Relaxed point defects in BSe3W (P-3m1)

Each is one defect in a periodic cell, named by the atoms that it adds and removes. Nearby atoms may have rearranged, and its site needn't be the most stable one. Unless it was free, the lattice is the bulk crystal's, which may come from another functional.

One W vacancy (B18Se54W17, charge +2), loosely relaxed in r2SCAN+rVV10:
89
Lattice="9.8509 0 0 4.9254 8.5311 0 0 0 20.2039" pbc="T T T"
B 0.009 0.01 0.839
B 3.293 0.008 0.839
B 6.576 0.006 0.839
B 4.936 2.848 0.844
B 8.221 2.849 0.84
B 1.651 2.851 0.843
B 3.29 5.696 0.844
B 6.575 5.694 0.838
B 9.859 5.692 0.839
Se 3.294 1.901 1.748
Se 6.58 1.899 1.744
Se 9.862 1.904 1.743
Se 4.935 4.747 1.741
Se 8.217 4.747 1.739
Se 11.499 4.747 1.746
Se 6.577 7.591 1.737
Se 9.859 7.589 1.738
Se 13.143 7.595 1.743
Se 8.236 6.667 5.04
Se 4.949 0.942 5.109
Se 6.562 3.782 5.134
Se 4.91 6.615 5.125
Se 11.493 6.671 5.109
Se 1.615 0.856 5.177
Se 8.403 1.043 5.248
Se 3.188 3.744 5.161
Se 9.761 3.863 5.155
W 3.268 1.793 6.791
W 6.583 1.891 6.788
W 4.885 4.705 6.786
W 11.393 4.788 6.791
W 8.137 4.868 6.787
W 6.622 7.451 6.788
W 9.855 7.594 6.791
W 13.139 7.572 6.789
Se 8.404 1.038 8.336
Se 1.625 0.844 8.418
Se 3.191 3.74 8.422
Se 6.562 3.782 8.447
Se 9.764 3.855 8.424
Se 4.91 6.606 8.449
Se 4.949 0.939 8.473
Se 8.236 6.66 8.539
Se 11.488 6.667 8.475
Se 3.28 1.893 11.742
Se 6.569 1.894 11.741
Se 9.851 1.897 11.745
Se 4.923 4.739 11.746
Se 8.207 4.74 11.746
Se 11.488 4.739 11.742
Se 6.566 7.584 11.745
Se 9.849 7.583 11.748
Se 13.133 7.588 11.741
W 1.646 0.952 13.411
W 4.931 0.953 13.409
W 8.215 0.954 13.411
W 3.286 3.796 13.408
W 6.574 3.796 13.409
W 9.855 3.797 13.411
W 4.93 6.642 13.41
W 8.212 6.639 13.411
W 11.5 6.64 13.41
Se 3.282 1.895 15.072
Se 6.565 1.896 15.071
Se 9.848 1.895 15.076
Se 4.923 4.737 15.07
Se 8.206 4.739 15.077
Se 11.489 4.739 15.074
Se 6.564 7.581 15.077
Se 9.849 7.582 15.073
Se 13.134 7.582 15.074
Se 1.636 0.944 18.456
Se 4.919 0.944 18.456
Se 8.202 0.942 18.456
Se 3.28 3.787 18.459
Se 6.561 3.786 18.456
Se 9.846 3.785 18.456
Se 4.918 6.631 18.458
Se 8.202 6.631 18.454
Se 11.486 6.629 18.456
B 4.921 2.839 19.361
B 8.203 2.839 19.357
B 11.489 2.84 19.361
B 6.562 5.683 19.355
B 9.843 5.681 19.356
B 13.128 5.683 19.361
B 8.203 8.527 19.357
B 11.485 8.525 19.356
B 14.771 8.527 19.357

One W vacancy (B18Se54W17, charge -2), loosely relaxed in r2SCAN+rVV10:
89
Lattice="9.8509 0 0 4.9254 8.5311 0 0 0 20.2039" pbc="T T T"
B 0.007 0.007 0.871
B 3.289 0.005 0.877
B 6.574 0.004 0.872
B 1.648 2.85 0.881
B 4.934 2.847 0.868
B 8.219 2.849 0.87
B 3.289 5.694 0.871
B 6.573 5.692 0.859
B 9.858 5.691 0.876
Se 3.296 1.902 1.792
Se 6.58 1.901 1.786
Se 9.859 1.901 1.793
Se 4.935 4.746 1.778
Se 8.214 4.747 1.783
Se 11.501 4.749 1.796
Se 6.573 7.585 1.784
Se 9.861 7.589 1.789
Se 13.143 7.593 1.789
Se 1.7 0.881 5.081
Se 4.996 0.947 5.124
Se 6.566 3.768 5.148
Se 9.826 3.889 5.09
Se 4.899 6.64 5.145
Se 8.223 6.649 5.068
Se 11.528 6.703 5.131
Se 3.196 3.746 5.161
Se 8.456 1.084 5.428
W 3.282 1.763 6.763
W 6.579 1.885 6.842
W 4.885 4.713 6.792
W 8.145 4.831 6.796
W 11.374 4.81 6.766
W 6.603 7.483 6.793
W 9.855 7.591 6.792
W 13.138 7.586 6.851
Se 1.616 0.891 8.377
Se 3.169 3.727 8.385
Se 9.789 3.821 8.392
Se 4.928 0.938 8.472
Se 6.55 3.792 8.456
Se 4.921 6.608 8.46
Se 11.479 6.646 8.478
Se 8.225 6.653 8.503
Se 8.156 0.911 8.632
Se 3.28 1.895 11.674
Se 6.57 1.897 11.678
Se 9.853 1.898 11.675
Se 4.924 4.737 11.688
Se 8.21 4.741 11.677
Se 11.491 4.74 11.672
Se 6.566 7.588 11.674
Se 9.852 7.584 11.68
Se 13.135 7.588 11.675
W 1.648 0.95 13.348
W 4.931 0.958 13.35
W 8.212 0.952 13.346
W 9.856 3.8 13.348
W 11.502 6.639 13.35
W 3.283 3.793 13.352
W 6.576 3.794 13.356
W 4.93 6.645 13.353
W 8.211 6.639 13.35
Se 3.28 1.895 15.021
Se 6.569 1.893 15.022
Se 9.851 1.897 15.015
Se 4.924 4.741 15.018
Se 8.21 4.74 15.021
Se 11.493 4.739 15.02
Se 6.568 7.584 15.02
Se 9.85 7.586 15.015
Se 13.132 7.585 15.02
Se 1.637 0.945 18.486
Se 4.919 0.942 18.48
Se 8.203 0.943 18.478
Se 3.279 3.787 18.482
Se 6.564 3.785 18.471
Se 9.848 3.787 18.483
Se 4.918 6.633 18.474
Se 8.205 6.632 18.481
Se 11.487 6.63 18.48
B 1.64 2.842 19.406
B 4.925 2.839 19.395
B 8.206 2.84 19.396
B 6.562 5.682 19.388
B 9.848 5.684 19.401
B 13.131 5.686 19.397
B 8.206 8.528 19.402
B 11.489 8.528 19.397
B 14.772 8.528 19.398

One W vacancy (B18Se54W17, charge -4), relaxed in r2SCAN+rVV10:
89
Lattice="9.8509 0 0 4.9254 8.5311 0 0 0 20.2039" pbc="T T T"
B 6.574 5.692 0.942
B 0.012 0.008 0.96
B 3.288 0.005 0.966
B 6.575 0.005 0.962
B 1.648 2.847 0.965
B 4.936 2.849 0.954
B 8.222 2.848 0.96
B 3.289 5.696 0.954
B 9.857 5.689 0.967
Se 3.296 1.903 1.884
Se 6.58 1.903 1.879
Se 9.861 1.901 1.886
Se 4.936 4.749 1.863
Se 8.215 4.744 1.879
Se 11.502 4.746 1.883
Se 6.578 7.584 1.878
Se 9.862 7.591 1.878
Se 13.146 7.593 1.88
Se 8.25 6.597 5.04
Se 11.48 6.628 5.049
Se 1.708 0.899 5.053
Se 4.958 0.929 5.1
Se 3.261 3.8 5.093
Se 6.555 3.787 5.11
Se 9.83 3.763 5.103
Se 4.916 6.714 5.152
Se 8.307 1.01 5.316
W 3.301 1.887 6.723
W 11.463 4.777 6.742
W 6.711 7.558 6.744
W 6.519 1.915 6.804
W 4.904 4.75 6.759
W 8.164 4.776 6.76
W 9.85 7.517 6.755
W 13.004 7.572 6.79
Se 1.609 0.928 8.313
Se 9.817 3.726 8.344
Se 4.886 0.925 8.422
Se 3.242 3.78 8.393
Se 6.542 3.817 8.437
Se 4.931 6.708 8.374
Se 8.119 0.912 8.525
Se 8.237 6.609 8.465
Se 11.452 6.591 8.471
Se 3.283 1.903 11.592
Se 6.57 1.897 11.587
Se 9.853 1.9 11.607
Se 4.927 4.748 11.604
Se 8.213 4.739 11.586
Se 11.486 4.739 11.579
Se 6.57 7.59 11.592
Se 9.858 7.589 11.6
Se 13.137 7.597 11.588
W 1.659 0.95 13.274
W 4.932 0.971 13.275
W 8.199 0.954 13.275
W 3.273 3.803 13.276
W 6.58 3.791 13.28
W 9.853 3.813 13.275
W 8.211 6.633 13.271
W 11.511 6.628 13.271
W 4.93 6.653 13.279
Se 3.282 1.904 14.95
Se 9.851 1.899 14.944
Se 4.925 4.742 14.941
Se 6.574 7.585 14.948
Se 9.855 7.584 14.936
Se 6.566 1.897 14.954
Se 8.208 4.743 14.953
Se 11.491 4.74 14.958
Se 13.132 7.589 14.951
Se 1.638 0.943 18.563
Se 4.921 0.943 18.566
Se 8.206 0.942 18.564
Se 3.279 3.786 18.564
Se 6.566 3.783 18.552
Se 9.848 3.787 18.566
Se 4.919 6.633 18.552
Se 8.206 6.632 18.565
Se 11.486 6.631 18.568
B 1.64 2.838 19.493
B 4.926 2.84 19.483
B 8.208 2.84 19.489
B 6.564 5.683 19.474
B 9.847 5.682 19.493
B 13.132 5.687 19.484
B 4.926 8.526 19.489
B 8.206 8.528 19.493
B 11.492 8.529 19.49

One W vacancy (B18Se54W17, charge +1, atomic moments summing to 2.2 μB), relaxed in r2SCAN+rVV10:
89
Lattice="9.8509 0 0 4.9254 8.5311 0 0 0 20.2039" pbc="T T T"
B 0.005 0.008 0.848
B 3.289 0.007 0.847
B 6.575 0.006 0.848
B 8.217 2.847 0.85
B 3.288 5.694 0.85
B 6.573 5.693 0.847
B 9.856 5.692 0.846
B 1.647 2.848 0.851
B 4.932 2.848 0.851
Se 3.291 1.901 1.761
Se 6.576 1.901 1.761
Se 9.859 1.902 1.759
Se 4.932 4.747 1.757
Se 8.217 4.746 1.754
Se 11.497 4.747 1.757
Se 6.574 7.592 1.754
Se 9.858 7.589 1.751
Se 13.141 7.592 1.758
Se 8.236 6.657 5.046
Se 4.943 0.932 5.106
Se 6.576 3.781 5.14
Se 4.918 6.633 5.134
Se 11.486 6.662 5.106
Se 1.63 0.91 5.189
Se 8.303 0.993 5.227
Se 3.223 3.761 5.162
Se 9.819 3.822 5.186
W 3.301 1.814 6.793
W 6.551 1.874 6.795
W 4.909 4.721 6.792
W 11.435 4.804 6.798
W 8.16 4.854 6.794
W 6.624 7.476 6.793
W 9.842 7.584 6.795
W 13.116 7.563 6.798
Se 1.633 0.903 8.401
Se 8.275 0.977 8.401
Se 3.227 3.758 8.43
Se 6.575 3.782 8.449
Se 9.815 3.824 8.408
Se 4.94 0.932 8.484
Se 4.92 6.628 8.454
Se 8.233 6.657 8.542
Se 11.481 6.661 8.491
Se 3.279 1.894 11.722
Se 6.568 1.895 11.723
Se 9.85 1.896 11.725
Se 4.922 4.738 11.724
Se 8.209 4.74 11.724
Se 11.489 4.74 11.722
Se 6.563 7.586 11.724
Se 9.851 7.585 11.726
Se 13.133 7.588 11.724
W 1.646 0.953 13.391
W 4.93 0.954 13.389
W 8.214 0.954 13.391
W 3.286 3.795 13.389
W 6.573 3.796 13.389
W 9.855 3.796 13.39
W 4.929 6.641 13.39
W 8.212 6.641 13.388
W 11.498 6.64 13.389
Se 3.282 1.896 15.058
Se 6.564 1.896 15.058
Se 9.848 1.896 15.059
Se 4.923 4.738 15.056
Se 8.208 4.74 15.056
Se 11.489 4.74 15.057
Se 6.565 7.582 15.058
Se 9.848 7.583 15.055
Se 13.132 7.583 15.058
Se 1.635 0.944 18.462
Se 4.92 0.945 18.46
Se 8.203 0.943 18.462
Se 3.279 3.787 18.462
Se 6.561 3.786 18.461
Se 9.845 3.786 18.462
Se 4.918 6.631 18.461
Se 8.202 6.631 18.459
Se 11.486 6.631 18.459
B 1.639 2.841 19.372
B 4.921 2.84 19.372
B 8.203 2.84 19.37
B 6.562 5.684 19.368
B 9.845 5.684 19.367
B 13.128 5.684 19.37
B 8.205 8.528 19.368
B 11.487 8.527 19.369
B 14.771 8.527 19.369

One W vacancy (B18Se54W17, charge -1, atomic moments summing to 0.7 μB), relaxed in r2SCAN+rVV10:
89
Lattice="9.8509 0 0 4.9254 8.5311 0 0 0 20.2039" pbc="T T T"
B 0.006 0.008 0.868
B 3.289 0.004 0.871
B 6.574 0.005 0.869
B 4.933 2.846 0.866
B 8.219 2.849 0.868
B 1.648 2.85 0.874
B 3.288 5.694 0.869
B 6.573 5.692 0.859
B 9.858 5.692 0.871
Se 3.293 1.901 1.784
Se 6.578 1.902 1.782
Se 9.859 1.903 1.786
Se 4.934 4.745 1.775
Se 8.215 4.747 1.779
Se 11.5 4.749 1.789
Se 6.573 7.586 1.777
Se 9.86 7.589 1.782
Se 13.143 7.593 1.785
Se 4.967 0.94 5.122
Se 9.806 3.893 5.129
Se 4.907 6.614 5.14
Se 8.224 6.66 5.068
Se 11.506 6.691 5.124
Se 1.663 0.873 5.151
Se 3.182 3.738 5.176
Se 6.567 3.773 5.151
Se 8.41 1.048 5.324
W 3.277 1.769 6.789
W 6.573 1.882 6.816
W 4.885 4.704 6.798
W 11.378 4.813 6.786
W 8.144 4.854 6.803
W 6.601 7.46 6.804
W 9.848 7.592 6.799
W 13.14 7.566 6.819
Se 1.639 0.871 8.429
Se 8.288 0.973 8.444
Se 3.171 3.731 8.406
Se 9.792 3.861 8.432
Se 4.937 0.939 8.481
Se 6.56 3.783 8.454
Se 4.912 6.6 8.463
Se 8.224 6.66 8.523
Se 11.482 6.661 8.482
Se 3.282 1.896 11.685
Se 6.569 1.898 11.69
Se 9.854 1.899 11.682
Se 4.922 4.736 11.691
Se 8.21 4.74 11.685
Se 11.49 4.741 11.681
Se 6.565 7.585 11.685
Se 9.852 7.584 11.689
Se 13.136 7.586 11.685
W 1.648 0.952 13.352
W 4.931 0.955 13.355
W 8.217 0.954 13.353
W 3.285 3.795 13.356
W 6.574 3.797 13.357
W 9.856 3.799 13.353
W 4.931 6.64 13.354
W 8.213 6.639 13.354
W 11.5 6.638 13.355
Se 3.281 1.895 15.023
Se 6.57 1.895 15.022
Se 9.852 1.897 15.021
Se 4.924 4.741 15.023
Se 8.208 4.74 15.024
Se 11.492 4.739 15.025
Se 6.567 7.583 15.022
Se 9.85 7.585 15.021
Se 13.134 7.584 15.021
Se 1.637 0.945 18.482
Se 4.92 0.942 18.478
Se 8.203 0.944 18.477
Se 3.279 3.788 18.48
Se 6.563 3.785 18.472
Se 9.847 3.788 18.48
Se 4.918 6.632 18.474
Se 8.205 6.632 18.478
Se 11.488 6.631 18.479
B 1.64 2.842 19.399
B 4.924 2.839 19.392
B 8.206 2.841 19.393
B 6.562 5.683 19.386
B 9.848 5.684 19.396
B 13.131 5.686 19.394
B 8.206 8.528 19.396
B 11.49 8.529 19.394
B 14.772 8.528 19.394

One W vacancy (B18Se54W17, charge -3, atomic moments summing to 2.5 μB), relaxed in r2SCAN+rVV10:
89
Lattice="9.8509 0 0 4.9254 8.5311 0 0 0 20.2039" pbc="T T T"
B 0.007 0.005 0.902
B 3.288 0.004 0.9
B 6.574 0.003 0.901
B 1.647 2.847 0.899
B 4.933 2.845 0.887
B 8.219 2.848 0.897
B 3.288 5.693 0.892
B 6.573 5.691 0.888
B 9.856 5.69 0.9
Se 3.293 1.901 1.814
Se 6.576 1.903 1.812
Se 9.86 1.903 1.821
Se 4.933 4.742 1.801
Se 8.214 4.745 1.814
Se 11.501 4.745 1.815
Se 6.575 7.585 1.816
Se 9.858 7.588 1.814
Se 13.143 7.588 1.819
Se 1.655 0.925 5.119
Se 4.958 0.928 5.082
Se 4.92 6.632 5.125
Se 8.218 6.637 5.105
Se 11.475 6.642 5.091
Se 8.268 0.96 5.18
Se 3.229 3.767 5.153
Se 6.583 3.771 5.157
Se 9.826 3.77 5.18
W 3.311 1.811 6.764
W 6.524 1.848 6.805
W 4.906 4.725 6.784
W 8.22 4.784 6.8
W 11.435 4.799 6.797
W 6.595 7.564 6.778
W 9.853 7.59 6.784
W 13.091 7.561 6.767
Se 1.597 0.944 8.393
Se 8.232 0.974 8.409
Se 3.235 3.756 8.411
Se 6.571 3.781 8.439
Se 4.915 6.645 8.426
Se 4.908 0.926 8.482
Se 9.841 3.826 8.469
Se 8.211 6.653 8.469
Se 11.489 6.667 8.474
Se 3.28 1.9 11.654
Se 6.574 1.896 11.654
Se 9.854 1.903 11.663
Se 4.928 4.747 11.666
Se 8.213 4.744 11.656
Se 11.491 4.745 11.656
Se 6.569 7.591 11.654
Se 9.852 7.589 11.664
Se 13.135 7.598 11.654
W 1.653 0.953 13.337
W 4.929 0.967 13.336
W 8.213 0.955 13.339
W 3.286 3.798 13.339
W 6.578 3.796 13.34
W 9.856 3.81 13.337
W 8.209 6.641 13.337
W 11.506 6.642 13.337
W 4.929 6.654 13.34
Se 3.281 1.901 15.01
Se 6.569 1.898 15.009
Se 9.855 1.904 15.006
Se 4.927 4.746 15.003
Se 8.209 4.745 15.009
Se 11.495 4.744 15.009
Se 6.569 7.588 15.009
Se 9.852 7.591 15
Se 13.134 7.591 15.011
Se 1.635 0.94 18.504
Se 4.92 0.937 18.501
Se 8.205 0.941 18.506
Se 3.275 3.784 18.496
Se 6.564 3.784 18.493
Se 9.846 3.786 18.503
Se 4.919 6.631 18.498
Se 8.203 6.629 18.503
Se 11.486 6.63 18.503
B 1.638 2.839 19.425
B 4.922 2.837 19.414
B 8.206 2.84 19.424
B 6.562 5.681 19.416
B 9.847 5.681 19.425
B 13.13 5.682 19.419
B 4.922 8.525 19.428
B 8.204 8.526 19.425
B 11.49 8.526 19.426

One B vacancy (B17Se54W18, charge -1), loosely relaxed in r2SCAN+rVV10:
89
Lattice="9.8509 0 0 4.9254 8.5311 0 0 0 20.2039" pbc="T T T"
B 9.515 0.003 0.083
B 1.641 2.828 0.756
B 4.913 2.848 0.82
B 8.209 2.873 0.831
B 13.09 5.65 0.835
B 9.841 5.673 0.838
B 8.205 8.497 0.809
B 11.422 8.506 0.837
B 6.606 5.685 0.876
Se 9.849 1.747 1.441
Se 13.138 7.613 1.554
Se 3.273 1.888 1.713
Se 6.555 1.898 1.732
Se 4.918 4.741 1.744
Se 11.465 4.7 1.741
Se 6.568 7.575 1.656
Se 8.234 4.714 1.786
Se 9.828 7.568 1.757
Se 1.648 0.938 5.081
Se 4.933 0.937 5.088
Se 8.221 0.938 5.082
Se 3.289 3.782 5.09
Se 6.576 3.783 5.09
Se 9.86 3.778 5.089
Se 4.933 6.627 5.082
Se 8.212 6.627 5.087
Se 11.504 6.626 5.084
W 3.284 1.88 6.758
W 6.571 1.88 6.757
W 9.853 1.881 6.76
W 4.927 4.726 6.758
W 8.212 4.727 6.758
W 11.495 4.726 6.758
W 6.567 7.57 6.756
W 9.853 7.567 6.755
W 13.138 7.571 6.757
Se 1.648 0.938 8.429
Se 4.934 0.934 8.427
Se 8.217 0.937 8.429
Se 3.291 3.781 8.43
Se 6.577 3.781 8.427
Se 9.858 3.783 8.428
Se 4.932 6.625 8.428
Se 8.215 6.627 8.426
Se 11.5 6.627 8.426
Se 3.292 1.908 11.759
Se 6.576 1.91 11.758
Se 9.86 1.909 11.757
Se 4.935 4.751 11.756
Se 8.217 4.754 11.758
Se 11.501 4.753 11.758
Se 6.576 7.599 11.756
Se 9.859 7.599 11.758
Se 13.142 7.597 11.755
W 1.656 0.966 13.429
W 4.94 0.967 13.427
W 8.225 0.964 13.424
W 3.3 3.809 13.424
W 6.581 3.809 13.425
W 9.865 3.807 13.425
W 4.94 6.656 13.422
W 8.222 6.655 13.425
W 11.508 6.654 13.426
Se 3.291 1.911 15.096
Se 6.58 1.908 15.097
Se 9.858 1.907 15.1
Se 4.935 4.76 15.094
Se 8.216 4.752 15.091
Se 11.502 4.751 15.093
Se 6.574 7.598 15.101
Se 9.858 7.597 15.096
Se 13.145 7.597 15.101
Se 1.676 0.974 18.432
Se 4.928 0.956 18.42
Se 3.303 3.825 18.404
Se 6.543 3.809 18.438
Se 9.835 3.787 18.434
Se 8.19 6.635 18.454
Se 11.477 6.633 18.457
Se 8.261 0.891 18.719
Se 4.915 6.775 18.761
B 3.28 0.034 19.326
B 1.687 2.839 19.28
B 4.913 2.851 19.337
B 6.51 0.017 19.367
B 8.164 2.873 19.36
B 3.286 5.667 19.365
B 6.562 5.68 19.402
B 9.831 5.678 19.356

One Se vacancy (B18Se53W18, charge -2), loosely relaxed in r2SCAN+rVV10:
89
Lattice="9.8509 0 0 4.9254 8.5311 0 0 0 20.2039" pbc="T T T"
B 8.212 2.848 0.849
B 6.569 5.691 0.849
B 9.854 5.69 0.849
B 0.003 0.004 0.852
B 3.287 0.004 0.851
B 6.571 0.004 0.855
B 1.646 2.847 0.851
B 4.929 2.849 0.851
B 3.287 5.692 0.854
Se 3.29 1.901 1.767
Se 6.572 1.903 1.769
Se 9.854 1.902 1.764
Se 4.93 4.745 1.771
Se 8.212 4.745 1.763
Se 11.496 4.744 1.767
Se 6.572 7.587 1.765
Se 9.855 7.586 1.766
Se 13.14 7.589 1.771
Se 1.602 0.959 5.008
Se 8.202 0.973 5.141
Se 9.81 3.829 5.116
Se 8.193 6.63 5.145
Se 11.519 6.637 5.142
Se 4.907 0.959 5.158
Se 3.272 3.732 5.2
Se 6.539 3.796 5.184
Se 4.968 6.653 5.176
W 9.907 1.934 6.717
W 3.162 1.692 6.806
W 6.551 1.889 6.829
W 4.908 4.739 6.832
W 8.191 4.741 6.833
W 11.436 4.733 6.806
W 9.858 7.567 6.806
W 13.152 7.604 6.81
W 6.661 7.724 6.776
Se 3.213 3.678 8.446
Se 4.864 0.904 8.492
Se 8.303 0.979 8.453
Se 9.874 3.743 8.483
Se 6.542 3.79 8.494
Se 11.518 6.633 8.47
Se 4.996 6.729 8.454
Se 8.204 6.701 8.495
Se 3.294 1.895 11.706
Se 6.567 1.899 11.704
Se 9.858 1.893 11.695
Se 4.924 4.738 11.697
Se 8.22 4.742 11.7
Se 11.491 4.746 11.704
Se 6.566 7.601 11.707
Se 9.85 7.576 11.694
Se 13.147 7.589 11.7
W 4.937 0.927 13.38
W 1.65 0.969 13.385
W 8.226 0.956 13.375
W 3.296 3.798 13.379
W 6.576 3.809 13.375
W 9.859 3.784 13.375
W 4.934 6.628 13.375
W 8.219 6.639 13.376
W 11.495 6.653 13.375
Se 6.567 1.9 15.042
Se 8.219 4.74 15.047
Se 11.49 4.746 15.045
Se 6.567 7.589 15.045
Se 13.144 7.585 15.043
Se 3.298 1.898 15.052
Se 9.851 1.897 15.055
Se 4.927 4.74 15.051
Se 9.849 7.574 15.057
Se 1.635 0.942 18.461
Se 4.92 0.943 18.463
Se 8.201 0.941 18.462
Se 3.277 3.787 18.462
Se 6.56 3.786 18.457
Se 9.844 3.784 18.46
Se 4.916 6.63 18.462
Se 8.2 6.629 18.46
Se 11.486 6.63 18.462
B 4.921 2.841 19.378
B 8.202 2.839 19.376
B 11.488 2.839 19.378
B 6.56 5.683 19.376
B 9.844 5.681 19.375
B 13.129 5.683 19.38
B 8.204 8.527 19.378
B 11.487 8.527 19.381
B 14.771 8.527 19.379

One interstitial W atom (B18Se54W19, charge -2), loosely relaxed in r2SCAN+rVV10:
91
Lattice="9.8509 0 0 4.9254 8.5311 0 0 0 20.2039" pbc="T T T"
W 1.514 0.914 0.391
B 1.876 2.965 0.642
B 8.188 8.254 0.703
B 4.899 2.828 0.846
B 9.817 5.683 0.78
B 11.525 8.502 0.848
B 9.332 0.07 0.915
B 8.198 2.816 0.859
B 13.082 5.64 0.859
B 6.563 5.693 0.867
Se 6.536 1.895 1.724
Se 4.923 4.728 1.736
Se 8.2 4.714 1.715
Se 11.402 4.67 1.659
Se 9.844 7.615 1.662
Se 3.303 2.125 1.902
Se 6.77 7.42 1.949
Se 13.01 7.41 1.925
Se 9.542 1.745 2.006
Se 1.64 0.942 5.174
Se 4.913 0.943 5.181
Se 8.185 0.931 5.192
Se 3.276 3.794 5.179
Se 6.566 3.788 5.176
Se 9.839 3.781 5.183
Se 4.915 6.628 5.181
Se 8.204 6.626 5.18
Se 11.474 6.62 5.187
W 9.835 1.873 6.849
W 6.559 7.571 6.849
W 3.269 1.9 6.851
W 6.549 1.89 6.854
W 4.912 4.724 6.852
W 8.196 4.74 6.853
W 11.481 4.719 6.856
W 9.83 7.572 6.856
W 13.116 7.567 6.853
Se 1.635 0.939 8.52
Se 4.914 0.947 8.523
Se 8.196 0.936 8.52
Se 3.279 3.788 8.53
Se 6.562 3.786 8.524
Se 9.839 3.775 8.518
Se 4.918 6.628 8.52
Se 8.196 6.632 8.526
Se 11.482 6.624 8.518
Se 3.319 1.912 11.711
Se 6.619 1.919 11.732
Se 9.89 1.918 11.741
Se 4.963 4.767 11.738
Se 8.256 4.76 11.73
Se 11.548 4.758 11.743
Se 6.615 7.607 11.737
Se 9.894 7.615 11.745
Se 13.178 7.608 11.733
W 1.708 0.98 13.406
W 4.958 1.004 13.4
W 8.259 0.955 13.41
W 3.337 3.776 13.404
W 6.621 3.819 13.397
W 9.9 3.824 13.405
W 8.258 6.649 13.403
W 4.967 6.678 13.405
W 11.555 6.666 13.409
Se 3.327 1.913 15.091
Se 6.615 1.923 15.071
Se 9.895 1.919 15.071
Se 4.97 4.767 15.069
Se 8.249 4.756 15.069
Se 11.55 4.757 15.073
Se 6.617 7.603 15.072
Se 9.89 7.618 15.066
Se 13.181 7.606 15.088
Se 1.845 1.022 18.085
Se 8.175 6.56 18.331
Se 8.175 0.991 18.377
Se 9.858 3.782 18.405
Se 3.369 3.856 18.353
Se 11.499 6.635 18.443
Se 4.957 0.904 18.478
Se 6.561 3.799 18.5
Se 4.882 6.719 18.563
B 1.749 2.879 19.159
B 8.214 8.447 19.204
B 9.831 5.683 19.304
B 6.617 0.01 19.364
B 4.916 2.827 19.364
B 8.226 2.824 19.373
B 3.288 5.687 19.376
B 6.538 5.717 19.388
B 9.532 0.011 19.532

One interstitial W atom (B18Se54W19, charge -4), loosely relaxed in r2SCAN+rVV10:
91
Lattice="9.8509 0 0 4.9254 8.5311 0 0 0 20.2039" pbc="T T T"
B 0.002 0.003 0.843
B 3.286 0.003 0.842
B 6.569 0.003 0.844
B 1.646 2.847 0.842
B 4.927 2.847 0.841
B 8.212 2.844 0.845
B 3.286 5.691 0.845
B 6.568 5.692 0.845
B 9.854 5.691 0.841
Se 3.289 1.901 1.756
Se 6.57 1.9 1.76
Se 9.858 1.9 1.759
Se 4.928 4.744 1.76
Se 8.214 4.745 1.751
Se 11.497 4.744 1.757
Se 6.572 7.59 1.759
Se 9.855 7.587 1.757
Se 13.139 7.589 1.756
Se 8.194 0.936 4.933
Se 6.593 3.806 4.89
Se 9.831 3.795 4.901
Se 4.907 6.624 4.932
Se 8.203 6.617 4.903
Se 11.495 6.633 4.929
Se 1.663 0.959 4.963
Se 4.89 0.961 4.963
Se 3.277 3.752 4.966
W 9.84 1.946 6.567
W 6.545 1.961 6.573
W 4.969 4.688 6.575
W 8.206 4.738 6.599
W 11.442 4.709 6.571
W 6.598 7.545 6.565
W 9.805 7.552 6.568
W 13.116 7.569 6.605
W 3.271 1.886 6.666
Se 8.199 0.975 8.234
Se 4.94 6.613 8.236
Se 11.472 6.622 8.241
Se 6.575 3.797 8.302
Se 9.851 3.789 8.292
Se 8.207 6.641 8.288
Se 1.5 0.87 8.429
Se 5.036 0.901 8.401
Se 3.293 3.907 8.399
W 3.267 1.884 9.583
Se 3.288 1.9 11.93
Se 6.55 1.896 11.884
Se 9.879 1.875 11.867
Se 4.919 4.728 11.885
Se 11.509 4.738 11.88
Se 8.23 4.757 11.929
Se 6.559 7.622 11.869
Se 9.86 7.604 11.873
Se 13.136 7.587 11.91
W 1.59 0.92 13.612
W 4.985 0.902 13.611
W 8.215 0.992 13.571
W 9.914 3.744 13.571
W 6.555 3.784 13.567
W 3.277 3.873 13.612
W 4.961 6.623 13.573
W 11.47 6.627 13.579
W 8.206 6.727 13.571
Se 3.289 1.903 15.227
Se 8.226 4.755 15.19
Se 13.136 7.588 15.217
Se 6.584 1.918 15.261
Se 9.836 1.891 15.28
Se 4.955 4.747 15.26
Se 11.476 4.761 15.268
Se 6.551 7.577 15.277
Se 9.864 7.567 15.274
Se 1.634 0.942 18.46
Se 4.918 0.942 18.459
Se 8.2 0.939 18.458
Se 3.276 3.787 18.458
Se 6.561 3.787 18.461
Se 9.84 3.784 18.459
Se 4.915 6.63 18.459
Se 8.199 6.628 18.459
Se 11.485 6.629 18.459
B 4.92 2.84 19.373
B 8.202 2.836 19.375
B 11.487 2.84 19.374
B 6.558 5.684 19.375
B 9.845 5.683 19.371
B 13.128 5.682 19.375
B 8.203 8.526 19.374
B 11.485 8.526 19.375
B 14.772 8.528 19.374
